Relaxed point defects in CoNi3Si4 (P21/m)

Each is one defect in a periodic cell, named by the atoms that it adds and removes. Nearby atoms may have rearranged, and its site needn't be the most stable one. Unless it was free, the lattice is the bulk crystal's, which may come from another functional.

One interstitial N atom (Co12NNi36Si48), relaxed in r2SCAN with the lattice free:
97
Lattice="5.1622 0 11.4489 15.5339 0 11.4526 5.1384 9.6116 22.8959" pbc="T T T"
Ni 5.192 0.771 7.471
Si 8.791 0.808 9.08
Co 5.128 2.296 9.65
Si 11.197 0.816 10.979
Si 6.099 0.845 11.08
Si 4.249 2.389 11.835
Si 9.435 2.414 11.836
Ni 7.796 0.833 12.539
Ni 12.941 0.857 12.553
Co 10.359 0.86 13.195
Co 15.555 0.867 13.236
Co 5.173 3.943 13.193
Si 6.767 2.398 13.893
Si 11.953 2.405 13.894
Si 8.7 0.82 14.704
Si 13.862 0.822 14.711
Si 8.676 3.981 14.709
Ni 10.296 2.412 15.438
Ni 5.124 5.574 15.376
Ni 7.712 2.389 16.094
Ni 12.898 2.414 16.096
Si 11.282 0.809 16.744
Si 6.096 3.994 16.742
Si 16.455 0.783 16.755
Si 11.269 4.02 16.753
Si 9.38 2.399 17.637
Si 14.566 2.404 17.639
Ni 18.118 0.726 18.295
Ni 12.957 0.783 18.274
Ni 7.772 4.02 18.272
Ni 12.932 4.076 18.294
Ni 15.547 0.756 18.932
Ni 10.361 4.046 18.931
Ni 5.248 7.207 18.889
Si 11.961 2.393 19.601
Si 17.147 2.41 19.603
Si 6.792 5.585 19.636
Si 19.031 0.759 20.454
Si 8.767 3.995 20.527
Si 13.845 4.044 20.452
Co 15.476 2.507 21.101
Co 10.258 5.708 21.156
Ni 12.882 2.434 21.787
Ni 18.068 2.368 21.789
Ni 7.697 5.592 21.818
Ni 12.891 5.494 21.945
Si 11.173 3.987 22.426
Si 16.447 3.958 22.531
Si 9.42 5.598 23.352
Si 14.63 5.56 23.376
Ni 12.917 3.945 24
Ni 18.144 3.97 23.99
Ni 7.742 7.207 23.976
Ni 12.964 7.207 23.985
Co 15.531 3.936 24.683
Co 10.345 7.207 24.682
Si 11.909 5.582 25.252
Si 17.095 5.585 25.27
Si 6.723 8.83 25.266
Si 8.666 7.207 26.144
Si 13.86 7.207 26.145
Si 19.048 3.983 26.155
Ni 15.449 5.575 26.827
Ni 10.286 8.841 26.825
Ni 20.644 2.391 26.889
Ni 7.684 8.832 27.448
Ni 12.864 5.604 27.482
Ni 18.056 5.583 27.452
Ni 12.864 8.81 27.482
Si 11.253 7.207 28.137
Si 16.39 7.207 28.133
Si 14.527 5.606 29.008
Si 19.763 5.589 28.982
Si 9.391 8.826 28.979
Si 14.527 8.808 29.008
Ni 18.226 7.207 29.377
Ni 12.894 7.207 29.719
Ni 15.382 7.207 30.323
Ni 20.702 4.032 30.37
Si 11.954 8.829 31.084
Si 17.114 5.677 31.169
N 18.017 7.207 31.238
Si 17.114 8.737 31.169
Si 13.813 7.207 31.938
Si 19.395 7.207 32.299
Co 20.677 5.455 32.605
Co 15.42 8.707 32.605
Co 10.305 8.959 32.601
Ni 12.859 8.823 33.267
Ni 18.053 8.92 33.394
Si 21.565 7.207 33.892
Si 16.406 7.207 33.984
Si 14.582 8.817 34.801
Si 19.792 8.855 34.825
Co 20.694 7.207 36.094
Si 17.071 8.833 36.701
Ni 20.611 8.839 38.276
